Relaxed structures: Sr4SiGe3

In Sr4SiGe3, one Ge atom in 12 (site 1 of 3) was replaced by Al or Ga. All runs used one cell of 32 atoms, in which the atoms and the lattice relaxed.

Sr4SiGe3 (Pmm2), relaxed in r2SCAN:
{"group": "Pmm2", "cell": {"a": 4.157, "b": 4.833, "c": 11.35}, "sites": [["Ge", "1a", 0, 0, 0.7071], ["Ge", "1b", 0, 0.5, 0.2043], ["Ge", "1c", 0.5, 0, 0.5661], ["Si", "1d", 0.5, 0.5, 0.0703], ["Sr", "1a", 0, 0, 0.0003], ["Sr", "1b", 0, 0.5, 0.5002], ["Sr", "1c", 0.5, 0, 0.2727], ["Sr", "1d", 0.5, 0.5, 0.7746]]}

Sr4SiGe3 (Pmm2), relaxed in PBEsol:
{"group": "Pmm2", "cell": {"a": 4.098, "b": 4.765, "c": 11.302}, "sites": [["Ge", "1a", 0, 0, 0.7075], ["Ge", "1b", 0, 0.5, 0.2045], ["Ge", "1c", 0.5, 0, 0.5658], ["Si", "1d", 0.5, 0.5, 0.0699], ["Sr", "1a", 0, 0, 0.9988], ["Sr", "1b", 0, 0.5, 0.4984], ["Sr", "1c", 0.5, 0, 0.2739], ["Sr", "1d", 0.5, 0.5, 0.7767]]}

Sr4SiGe3 (Pmm2), relaxed in r2SCAN+rVV10:
{"group": "Pmm2", "cell": {"a": 4.134, "b": 4.815, "c": 11.3}, "sites": [["Ge", "1a", 0, 0, 0.2046], ["Ge", "1b", 0, 0.5, 0.7073], ["Ge", "1d", 0.5, 0.5, 0.5658], ["Si", "1c", 0.5, 0, 0.07], ["Sr", "1a", 0, 0, 0.4996], ["Sr", "1b", 0, 0.5, 0.9997], ["Sr", "1c", 0.5, 0, 0.7751], ["Sr", "1d", 0.5, 0.5, 0.2733]]}

Sr4SiGe3 (Pmm2), relaxed in HSE06:
{"group": "Pmm2", "cell": {"a": 4.141, "b": 4.849, "c": 11.365}, "sites": [["Ge", "1a", 0, 0, 0.7071], ["Ge", "1b", 0, 0.5, 0.2042], ["Ge", "1c", 0.5, 0, 0.5662], ["Si", "1d", 0.5, 0.5, 0.07], ["Sr", "1a", 0, 0, 0.0004], ["Sr", "1b", 0, 0.5, 0.5002], ["Sr", "1c", 0.5, 0, 0.2724], ["Sr", "1d", 0.5, 0.5, 0.775]]}

Sr4SiGe3 (Pmm2), relaxed in HSEsol:
{"group": "Pmm2", "cell": {"a": 4.098, "b": 4.798, "c": 11.246}, "sites": [["Ge", "1a", 0, 0, 0.707], ["Ge", "1b", 0, 0.5, 0.2044], ["Ge", "1c", 0.5, 0, 0.5663], ["Si", "1d", 0.5, 0.5, 0.0701], ["Sr", "1a", 0, 0, 0.0001], ["Sr", "1b", 0, 0.5, 0.4999], ["Sr", "1c", 0.5, 0, 0.2728], ["Sr", "1d", 0.5, 0.5, 0.7749]]}

Al substituting for Ge (site 1 of 3) in Sr4SiGe3 (Pmm2), 1 in 12, relaxed in r2SCAN:
{"group": "Fmm2", "cell": {"a": 9.683, "b": 16.666, "c": 22.798}, "sites": [["Al", "4a", 0, 0, 0.1487], ["Ge", "4a", 0, 0, 0.6472], ["Ge", "8b", 0.25, 0.25, 0.3975], ["Ge", "8c", 0, 0.124, 0.7165], ["Ge", "8c", 0, 0.1249, 0.2175], ["Ge", "8c", 0, 0.2496, 0.1471], ["Ge", "8d", 0.2493, 0, 0.3981], ["Si", "16e", 0.2496, 0.1257, 0.4643], ["Sr", "4a", 0, 0, 0.4995], ["Sr", "4a", 0, 0, 0.9986], ["Sr", "8b", 0.25, 0.25, 0.2501], ["Sr", "8c", 0, 0.125, 0.8639], ["Sr", "8c", 0, 0.1253, 0.3635], ["Sr", "8c", 0, 0.2494, 0.9993], ["Sr", "8d", 0.2477, 0, 0.7513], ["Sr", "16e", 0.2477, 0.1269, 0.6121]]}

Al substituting for Ge (site 1 of 3) in Sr4SiGe3 (Pmm2), 1 in 12, relaxed in PBEsol:
{"group": "Fmm2", "cell": {"a": 9.545, "b": 16.469, "c": 22.666}, "sites": [["Al", "4a", 0, 0, 0.1485], ["Ge", "4a", 0, 0, 0.6469], ["Ge", "8b", 0.25, 0.25, 0.3975], ["Ge", "8c", 0, 0.1243, 0.7166], ["Ge", "8c", 0, 0.1251, 0.2177], ["Ge", "8c", 0, 0.2494, 0.1468], ["Ge", "8d", 0.2494, 0, 0.398], ["Si", "16e", 0.2496, 0.1256, 0.4645], ["Sr", "4a", 0, 0, 0.5001], ["Sr", "4a", 0, 0, 0.999], ["Sr", "8b", 0.25, 0.25, 0.2506], ["Sr", "8c", 0, 0.125, 0.8633], ["Sr", "8c", 0, 0.1253, 0.3632], ["Sr", "8c", 0, 0.2494, 0.9999], ["Sr", "8d", 0.2475, 0, 0.7519], ["Sr", "16e", 0.2475, 0.1268, 0.6113]]}

Al substituting for Ge (site 1 of 3) in Sr4SiGe3 (Pmm2), 1 in 12, relaxed in HSE06:
{"group": "Fmm2", "cell": {"a": 9.706, "b": 16.616, "c": 22.836}, "sites": [["Al", "4a", 0, 0, 0.1485], ["Ge", "4a", 0, 0, 0.6472], ["Ge", "8b", 0.25, 0.25, 0.3975], ["Ge", "8c", 0, 0.124, 0.7164], ["Ge", "8c", 0, 0.125, 0.2174], ["Ge", "8c", 0, 0.2497, 0.1471], ["Ge", "8d", 0.2494, 0, 0.3982], ["Si", "16e", 0.2496, 0.1256, 0.4644], ["Sr", "4a", 0, 0, 0.4995], ["Sr", "4a", 0, 0, 0.9987], ["Sr", "8b", 0.25, 0.25, 0.2501], ["Sr", "8c", 0, 0.1251, 0.864], ["Sr", "8c", 0, 0.1255, 0.3637], ["Sr", "8c", 0, 0.2494, 0.9992], ["Sr", "8d", 0.2479, 0, 0.7513], ["Sr", "16e", 0.2479, 0.1269, 0.6119]]}

Al substituting for Ge (site 1 of 3) in Sr4SiGe3 (Pmm2), 1 in 12, relaxed in HSEsol:
{"group": "Fmm2", "cell": {"a": 9.604, "b": 16.454, "c": 22.598}, "sites": [["Al", "4a", 0, 0, 0.1485], ["Ge", "4a", 0, 0, 0.6472], ["Ge", "8b", 0.25, 0.25, 0.3975], ["Ge", "8c", 0, 0.124, 0.7163], ["Ge", "8c", 0, 0.1251, 0.2174], ["Ge", "8c", 0, 0.2496, 0.1472], ["Ge", "8d", 0.2493, 0, 0.3981], ["Si", "16e", 0.2496, 0.1256, 0.4644], ["Sr", "4a", 0, 0, 0.4996], ["Sr", "4a", 0, 0, 0.9985], ["Sr", "8b", 0.25, 0.25, 0.2502], ["Sr", "8c", 0, 0.1251, 0.8638], ["Sr", "8c", 0, 0.1254, 0.3636], ["Sr", "8c", 0, 0.2494, 0.9994], ["Sr", "8d", 0.2478, 0, 0.7514], ["Sr", "16e", 0.2476, 0.127, 0.6119]]}

Ga substituting for Ge (site 1 of 3) in Sr4SiGe3 (Pmm2), 1 in 12, relaxed in r2SCAN:
{"group": "Fmm2", "cell": {"a": 9.665, "b": 16.655, "c": 22.751}, "sites": [["Ga", "4a", 0, 0, 0.1461], ["Ge", "4a", 0, 0, 0.647], ["Ge", "8b", 0.25, 0.25, 0.3978], ["Ge", "8c", 0, 0.124, 0.7166], ["Ge", "8c", 0, 0.1247, 0.217], ["Ge", "8c", 0, 0.2499, 0.6471], ["Ge", "8d", 0.2496, 0, 0.3981], ["Si", "16e", 0.2498, 0.1254, 0.4646], ["Sr", "4a", 0, 0, 0.4997], ["Sr", "4a", 0, 0, 0.9996], ["Sr", "8b", 0.25, 0.25, 0.2502], ["Sr", "8c", 0, 0.1248, 0.8639], ["Sr", "8c", 0, 0.1253, 0.3636], ["Sr", "8c", 0, 0.2499, 0.9996], ["Sr", "8d", 0.2499, 0, 0.7505], ["Sr", "16e", 0.2499, 0.126, 0.6124]]}

Ga substituting for Ge (site 1 of 3) in Sr4SiGe3 (Pmm2), 1 in 12, relaxed in PBEsol:
{"group": "Fmm2", "cell": {"a": 9.528, "b": 16.459, "c": 22.623}, "sites": [["Ga", "4a", 0, 0, 0.1461], ["Ge", "4a", 0, 0, 0.6467], ["Ge", "8b", 0.25, 0.25, 0.3977], ["Ge", "8c", 0, 0.1242, 0.7167], ["Ge", "8c", 0, 0.1248, 0.2171], ["Ge", "8c", 0, 0.25, 0.1469], ["Ge", "8d", 0.2496, 0, 0.398], ["Si", "16e", 0.2499, 0.1254, 0.4648], ["Sr", "4a", 0, 0, 0.5003], ["Sr", "4a", 0, 0, 0], ["Sr", "8b", 0.25, 0.25, 0.2507], ["Sr", "8c", 0, 0.1249, 0.8634], ["Sr", "8c", 0, 0.1253, 0.3632], ["Sr", "8c", 0, 0.2499, 0.0002], ["Sr", "8d", 0.2495, 0, 0.7512], ["Sr", "16e", 0.2496, 0.1259, 0.6117]]}

Ga substituting for Ge (site 1 of 3) in Sr4SiGe3 (Pmm2), 1 in 12, relaxed in r2SCAN+rVV10:
{"group": "Fmm2", "cell": {"a": 9.627, "b": 16.58, "c": 22.641}, "sites": [["Ga", "4a", 0, 0, 0.1461], ["Ge", "4a", 0, 0, 0.6469], ["Ge", "8b", 0.25, 0.25, 0.3976], ["Ge", "8c", 0, 0.1241, 0.7167], ["Ge", "8c", 0, 0.1247, 0.2171], ["Ge", "8c", 0, 0.2499, 0.647], ["Ge", "8d", 0.2496, 0, 0.3979], ["Si", "16e", 0.2498, 0.1254, 0.4647], ["Sr", "4a", 0, 0, 0.5], ["Sr", "4a", 0, 0, 0.9997], ["Sr", "8b", 0.25, 0.25, 0.2504], ["Sr", "8c", 0, 0.1249, 0.8636], ["Sr", "8c", 0, 0.1253, 0.3633], ["Sr", "8c", 0, 0.2499, 0.9999], ["Sr", "8d", 0.2499, 0, 0.7507], ["Sr", "16e", 0.2499, 0.126, 0.6123]]}

Ga substituting for Ge (site 1 of 3) in Sr4SiGe3 (Pmm2), 1 in 12, relaxed in HSE06:
{"group": "Fmm2", "cell": {"a": 9.693, "b": 16.608, "c": 22.793}, "sites": [["Ga", "4a", 0, 0, 0.1461], ["Ge", "4a", 0, 0, 0.6471], ["Ge", "8b", 0.25, 0.25, 0.3978], ["Ge", "8c", 0, 0.1239, 0.7165], ["Ge", "8c", 0, 0.1248, 0.2169], ["Ge", "8c", 0, 0.2499, 0.6472], ["Ge", "8d", 0.2496, 0, 0.3982], ["Si", "16e", 0.2498, 0.1254, 0.4647], ["Sr", "4a", 0, 0, 0.4997], ["Sr", "4a", 0, 0, 0.9994], ["Sr", "8b", 0.25, 0.25, 0.2502], ["Sr", "8c", 0, 0.1249, 0.864], ["Sr", "8c", 0, 0.1254, 0.3637], ["Sr", "8c", 0, 0.2498, 0.9995], ["Sr", "8d", 0.2498, 0, 0.7506], ["Sr", "16e", 0.2497, 0.1262, 0.6122]]}

Ga substituting for Ge (site 1 of 3) in Sr4SiGe3 (Pmm2), 1 in 12, relaxed in HSEsol:
{"group": "Fmm2", "cell": {"a": 9.59, "b": 16.441, "c": 22.551}, "sites": [["Ga", "4a", 0, 0, 0.1463], ["Ge", "4a", 0, 0, 0.6471], ["Ge", "8b", 0.25, 0.25, 0.3977], ["Ge", "8c", 0, 0.124, 0.7164], ["Ge", "8c", 0, 0.1248, 0.2169], ["Ge", "8c", 0, 0.2499, 0.6472], ["Ge", "8d", 0.2495, 0, 0.3981], ["Si", "16e", 0.2498, 0.1254, 0.4646], ["Sr", "4a", 0, 0, 0.4998], ["Sr", "4a", 0, 0, 0.9995], ["Sr", "8b", 0.25, 0.25, 0.2503], ["Sr", "8c", 0, 0.1249, 0.8638], ["Sr", "8c", 0, 0.1254, 0.3635], ["Sr", "8c", 0, 0.2498, 0.9997], ["Sr", "8d", 0.2497, 0, 0.7507], ["Sr", "16e", 0.2497, 0.1262, 0.6123]]}
